Relaxed structures: P63/mmc Li3P(10-10) on P21/c Ba2TiO4(001)

3 cells of Li3P(10-10) on 2 of Ba2TiO4(001), with [0001] along [010]; the film is strained by +1.6% and −3.7% in the plane and +1.0% along its normal. The learned potential PET-MAD placed the film on the substrate, for up to three pairs of terminations. DFT then relaxed up to 6 Å on each side of the interface, with the rest of the substrate held and the rest of the film rigid, and the same atoms of each slab alone.

The interface (32 Ba, 126 Li, 64 O, 42 P and 16 Ti atoms), relaxed in r2SCAN+rVV10:
280
Lattice="0 7.6536 0 -12.191 0 0 0 0 60.48" pbc="T T F"
Ba -12.12 3.525 7.156
Ba -6.025 3.525 7.156
O -7.677 1.701 7.564
O -1.581 1.701 7.564
O -10.683 1.336 7.676
O -4.588 1.336 7.676
O -9.591 3.996 8.175
O -3.496 3.996 8.175
O -6.742 5.918 8.241
O -0.647 5.918 8.241
Ti -9.234 2.198 8.296
Ti -3.138 2.198 8.296
Ba -9.338 6.546 8.367
Ba -3.242 6.546 8.367
Ba -6.311 1.068 9.833
Ba -0.216 1.068 9.833
O -12.187 3.618 9.838
O -6.091 3.618 9.838
Ti -6.415 5.392 9.924
Ti -0.319 5.392 9.924
O -9.06 1.499 9.994
O -2.964 1.499 9.994
O -11.006 6.275 10.492
O -4.91 6.275 10.492
O -7.853 5.856 10.954
O -1.757 5.856 10.954
Ba -9.692 3.822 11.219
Ba -3.596 3.822 11.219
Ba -9.459 0.004 12.292
Ba -3.363 0.004 12.292
O -11.251 2.032 12.414
O -5.156 2.032 12.414
O -8.1 2.486 12.919
O -2.005 2.486 12.919
Ti -6.568 1.687 13.505
Ti -0.472 1.687 13.505
Ba -6.735 5.032 13.579
Ba -0.639 5.032 13.579
O -10.148 5.209 13.6
O -4.052 5.209 13.6
O -6.846 7.57 13.661
O -0.75 7.57 13.661
O -9.563 0.083 15.082
O -3.468 0.083 15.082
O -6.261 2.444 15.143
O -0.166 2.444 15.143
Ba -9.674 2.622 15.164
Ba -3.579 2.622 15.164
Ti -9.841 5.966 15.238
Ti -3.746 5.966 15.238
O -8.309 5.168 15.825
O -2.213 5.168 15.825
O -11.253 5.622 16.33
O -5.158 5.622 16.33
Ba -6.951 7.65 16.452
Ba -0.855 7.65 16.452
Ba -6.724 3.823 17.531
Ba -0.628 3.823 17.531
O -8.517 1.795 17.653
O -2.421 1.795 17.653
O -11.461 1.341 18.158
O -5.365 1.341 18.158
Ti -9.928 2.139 18.745
Ti -3.833 2.139 18.745
O -7.413 6.271 18.839
O -1.317 6.271 18.839
Ba -10.095 6.448 18.818
Ba -4 6.448 18.818
O -10.206 3.91 18.901
O -4.111 3.91 18.901
O -6.828 3.744 20.321
O -0.733 3.744 20.321
Ba -6.939 1.205 20.404
Ba -0.844 1.205 20.404
O -9.622 1.383 20.383
O -3.527 1.383 20.383
Ti -7.106 5.514 20.477
Ti -1.011 5.514 20.477
O -11.67 6.312 21.064
O -5.574 6.312 21.064
O -8.518 5.859 21.569
O -2.423 5.859 21.569
Ba -10.311 3.83 21.691
Ba -4.216 3.83 21.691
Ba -3.974 0.046 22.812
O -5.79 2.01 22.819
Ba -10.102 7.632 22.76
O -11.981 1.9 22.859
O -8.711 2.405 23.258
O -2.668 2.576 23.532
Ti -7.199 1.67 23.914
Ba -7.16 5.048 23.946
Ti -1.16 1.701 24.042
O -10.795 5.226 23.977
Ba -1.384 5.047 24.226
O -4.438 5.492 24.248
O -7.504 7.556 24.158
O -1.585 7.621 24.342
O -7.006 2.48 25.52
O -0.656 2.434 25.627
Ba -10.206 2.593 25.589
Ti -10.364 5.788 25.644
O -10.333 7.602 25.721
O -8.759 5.024 26.047
Ti -4.383 6.047 25.998
Ba -4.295 2.772 26.059
O -4.577 0.185 26.224
O -2.793 5.372 26.594
O -11.702 5.126 26.68
O -5.878 5.224 26.672
Li -7.327 3.846 26.814
Ba -7.565 7.604 26.851
Ba -0.799 0.004 26.968
Li -0.587 3.435 27.245
Li -4.402 0.547 28.09
Li -10.872 4.91 28.449
Li -2.587 5.05 28.47
Li -6.076 5.069 28.586
P -10.607 2.37 28.818
P -2.441 2.296 28.903
P -6.363 2.358 28.924
Li -10.467 7.562 29.223
Li -8.515 3.778 29.513
Li -2.388 7.62 29.784
Li -6.451 0.028 29.859
Li -4.376 3.673 29.942
P -8.447 6.288 29.881
Li -8.539 1.361 29.998
Li -0.429 3.675 30.01
P -4.41 6.318 30.021
P -0.379 6.251 29.992
Li -0.29 1.268 30.092
Li -4.428 1.365 30.32
Li -6.476 5.702 31.246
Li -10.486 5.915 31.196
Li -2.377 2.437 31.347
Li -10.491 2.493 31.273
Li -6.506 2.549 31.324
Li -2.383 5.725 31.28
Li -8.471 7.402 32.385
Li -0.36 7.391 32.415
Li -4.423 7.369 32.463
P -8.493 2.309 32.59
P -0.35 2.344 32.559
P -4.426 2.352 32.591
Li -8.517 4.832 32.595
Li -0.319 4.877 32.619
Li -4.424 4.866 32.671
Li -10.515 1.019 33.746
Li -6.452 1.019 33.746
Li -2.388 1.019 33.746
Li -10.515 3.553 33.746
Li -6.452 3.553 33.746
Li -2.388 3.553 33.746
P -10.516 6.113 33.708
P -6.452 6.113 33.708
P -2.389 6.113 33.708
Li -8.484 2.286 34.988
Li -4.42 2.286 34.988
Li -0.356 2.286 34.988
Li -8.484 6.114 34.962
Li -4.42 6.114 34.962
Li -0.357 6.114 34.962
P -10.516 2.286 36.242
P -6.452 2.286 36.242
P -2.388 2.286 36.242
Li -10.516 4.846 36.204
Li -6.452 4.846 36.204
Li -2.388 4.846 36.204
Li -10.516 7.38 36.204
Li -6.452 7.38 36.204
Li -2.388 7.38 36.204
Li -8.484 1.019 37.439
Li -4.42 1.019 37.439
Li -0.356 1.019 37.439
Li -8.484 3.553 37.438
Li -4.42 3.553 37.438
Li -0.356 3.553 37.438
P -8.484 6.113 37.4
P -4.421 6.113 37.4
P -0.357 6.113 37.4
Li -10.515 2.286 38.681
Li -6.452 2.286 38.681
Li -2.388 2.286 38.681
Li -10.516 6.114 38.654
Li -6.452 6.114 38.654
Li -2.389 6.114 38.654
P -8.484 2.286 39.935
P -4.42 2.286 39.935
P -0.356 2.286 39.935
Li -8.484 4.846 39.896
Li -4.42 4.846 39.896
Li -0.357 4.846 39.896
Li -8.484 7.38 39.897
Li -4.42 7.38 39.897
Li -0.356 7.38 39.897
Li -10.515 1.019 41.131
Li -6.452 1.019 41.131
Li -2.388 1.019 41.131
Li -10.515 3.553 41.131
Li -6.452 3.553 41.131
Li -2.388 3.553 41.131
P -10.516 6.113 41.092
P -6.452 6.113 41.092
P -2.389 6.113 41.092
Li -8.484 6.114 42.347
Li -4.42 6.114 42.347
Li -0.357 6.114 42.347
Li -8.484 2.286 42.373
Li -4.42 2.286 42.373
Li -0.356 2.286 42.373
P -10.516 2.286 43.627
P -6.452 2.286 43.627
P -2.388 2.286 43.627
Li -10.516 4.846 43.589
Li -6.452 4.846 43.589
Li -2.388 4.846 43.589
Li -10.516 7.38 43.589
Li -6.452 7.38 43.589
Li -2.388 7.38 43.589
Li -8.484 1.019 44.823
Li -4.42 1.019 44.823
Li -0.356 1.019 44.823
Li -8.484 3.553 44.823
Li -4.42 3.553 44.823
Li -0.356 3.553 44.823
P -8.484 6.113 44.785
P -4.421 6.113 44.785
P -0.357 6.113 44.785
Li -10.516 6.114 46.039
Li -6.452 6.114 46.039
Li -2.389 6.114 46.039
Li -10.515 2.286 46.065
Li -6.452 2.286 46.065
Li -2.388 2.286 46.065
P -8.484 2.286 47.32
P -4.42 2.286 47.32
P -0.356 2.286 47.32
Li -8.484 4.846 47.281
Li -4.42 4.846 47.281
Li -0.357 4.846 47.281
Li -8.484 7.38 47.282
Li -4.42 7.38 47.282
Li -0.356 7.38 47.282
P -10.515 6.113 48.443
P -6.452 6.113 48.443
P -2.388 6.113 48.443
Li -10.517 1.024 48.5
Li -6.454 1.024 48.5
Li -2.39 1.024 48.5
Li -10.516 3.547 48.501
Li -6.452 3.547 48.501
Li -2.388 3.547 48.501
Li -8.483 6.107 49.681
Li -4.419 6.107 49.681
Li -0.355 6.107 49.681
Li -8.483 2.28 49.774
Li -4.419 2.28 49.774
Li -0.355 2.28 49.774
Li -10.518 4.855 50.926
Li -6.454 4.855 50.926
Li -2.39 4.855 50.926
Li -10.514 7.364 50.922
Li -6.45 7.364 50.922
Li -2.387 7.364 50.922
P -10.514 2.283 51.105
P -6.45 2.283 51.105
P -2.387 2.283 51.105
Li -8.483 0.949 52.091
Li -4.419 0.949 52.091
Li -0.356 0.949 52.091
Li -8.486 3.616 52.092
Li -4.422 3.616 52.092
Li -0.358 3.616 52.092
P -8.482 6.109 52.091
P -4.418 6.109 52.091
P -0.354 6.109 52.091
Li -10.513 6.111 53.344
Li -6.45 6.111 53.344
Li -2.386 6.111 53.344

The strained slab of P63/mmc Li3P(10-10) alone (126 Li and 42 P atoms), relaxed in r2SCAN+rVV10:
168
Lattice="0 7.6536 0 -12.191 0 0 0 0 40.32" pbc="T T F"
Li -8.476 2.294 7.33
Li -4.412 2.294 7.33
Li -0.348 2.294 7.33
P -10.508 2.293 8.583
P -6.444 2.293 8.583
P -2.38 2.293 8.583
Li -10.508 4.786 8.581
Li -6.445 4.786 8.581
Li -2.381 4.786 8.581
Li -10.51 7.454 8.58
Li -6.446 7.454 8.58
Li -2.383 7.454 8.58
P -8.476 6.12 9.568
P -4.412 6.12 9.568
P -0.348 6.12 9.568
Li -8.477 1.039 9.75
Li -4.413 1.039 9.75
Li -0.349 1.039 9.75
Li -8.476 3.548 9.75
Li -4.412 3.548 9.75
Li -0.348 3.548 9.75
Li -10.508 6.117 10.899
Li -6.445 6.117 10.899
Li -2.381 6.117 10.899
Li -10.508 2.292 10.993
Li -6.445 2.292 10.993
Li -2.381 2.292 10.993
P -8.477 2.295 12.23
P -4.413 2.295 12.23
P -0.349 2.295 12.23
Li -8.478 4.861 12.172
Li -4.414 4.861 12.172
Li -0.35 4.861 12.172
Li -8.477 7.383 12.172
Li -4.413 7.383 12.172
Li -0.349 7.383 12.172
Li -10.509 1.028 13.392
Li -6.445 1.028 13.392
Li -2.382 1.028 13.392
Li -10.509 3.562 13.392
Li -6.445 3.562 13.392
Li -2.382 3.562 13.392
P -10.51 6.122 13.354
P -6.446 6.122 13.354
P -2.382 6.122 13.354
Li -8.477 2.296 14.634
Li -4.413 2.296 14.634
Li -0.35 2.296 14.634
Li -8.478 6.123 14.608
Li -4.414 6.123 14.608
Li -0.35 6.123 14.608
Li -10.509 4.855 15.85
Li -6.446 4.855 15.85
Li -2.382 4.855 15.85
P -10.509 2.295 15.889
P -6.445 2.295 15.889
P -2.382 2.295 15.889
Li -10.509 7.389 15.85
Li -6.445 7.389 15.85
Li -2.382 7.389 15.85
P -8.478 6.122 17.046
P -4.414 6.122 17.046
P -0.35 6.122 17.046
Li -8.477 1.028 17.085
Li -4.413 1.028 17.085
Li -0.35 1.028 17.085
Li -8.477 3.562 17.084
Li -4.413 3.562 17.084
Li -0.35 3.562 17.084
Li -10.509 2.296 18.327
Li -6.445 2.296 18.327
Li -2.382 2.296 18.327
Li -10.509 6.123 18.3
Li -6.446 6.123 18.3
Li -2.382 6.123 18.3
Li -8.477 4.855 19.542
Li -4.414 4.855 19.542
Li -0.35 4.855 19.542
Li -8.477 7.389 19.543
Li -4.414 7.389 19.543
Li -0.35 7.389 19.543
P -8.477 2.295 19.581
P -4.414 2.295 19.581
P -0.35 2.295 19.581
P -10.51 6.122 20.738
P -6.446 6.122 20.738
P -2.382 6.122 20.738
Li -10.509 1.028 20.777
Li -6.445 1.028 20.777
Li -2.382 1.028 20.777
Li -10.509 3.562 20.777
Li -6.445 3.562 20.777
Li -2.382 3.562 20.777
Li -8.477 2.296 22.019
Li -4.413 2.296 22.019
Li -0.35 2.296 22.019
Li -8.478 6.123 21.993
Li -4.414 6.123 21.993
Li -0.35 6.123 21.993
Li -10.509 4.855 23.235
Li -6.446 4.855 23.235
Li -2.382 4.855 23.235
Li -10.509 7.389 23.235
Li -6.445 7.389 23.235
Li -2.382 7.389 23.235
P -10.509 2.295 23.273
P -6.445 2.295 23.273
P -2.382 2.295 23.273
P -8.478 6.122 24.431
P -4.414 6.122 24.431
P -0.35 6.122 24.431
Li -8.477 1.028 24.469
Li -4.413 1.028 24.469
Li -0.35 1.028 24.469
Li -8.477 3.562 24.469
Li -4.413 3.562 24.469
Li -0.35 3.562 24.469
Li -10.509 2.296 25.711
Li -6.445 2.296 25.711
Li -2.382 2.296 25.711
Li -10.509 6.123 25.685
Li -6.446 6.123 25.685
Li -2.382 6.123 25.685
Li -8.477 4.855 26.927
Li -4.414 4.855 26.927
Li -0.35 4.855 26.927
Li -8.477 7.389 26.927
Li -4.414 7.389 26.927
Li -0.35 7.389 26.927
P -8.477 2.295 26.966
P -4.414 2.295 26.966
P -0.35 2.295 26.966
Li -10.511 1.034 28.146
Li -6.447 1.034 28.146
Li -2.383 1.034 28.146
Li -10.509 3.556 28.147
Li -6.446 3.556 28.147
Li -2.382 3.556 28.147
P -10.509 6.122 28.089
P -6.445 6.122 28.089
P -2.381 6.122 28.089
Li -8.476 6.117 29.327
Li -4.413 6.117 29.327
Li -0.349 6.117 29.327
Li -8.476 2.289 29.42
Li -4.413 2.289 29.42
Li -0.349 2.289 29.42
Li -10.511 4.864 30.573
Li -6.447 4.864 30.573
Li -2.384 4.864 30.573
Li -10.508 7.373 30.568
Li -6.444 7.373 30.568
Li -2.38 7.373 30.568
P -10.508 2.292 30.751
P -6.444 2.292 30.751
P -2.38 2.292 30.751
Li -8.477 0.958 31.737
Li -4.413 0.958 31.737
Li -0.349 0.958 31.737
Li -8.479 3.625 31.738
Li -4.415 3.625 31.738
Li -0.352 3.625 31.738
P -8.475 6.118 31.737
P -4.412 6.118 31.737
P -0.348 6.118 31.737
Li -10.507 6.12 32.99
Li -6.443 6.12 32.99
Li -2.38 6.12 32.99
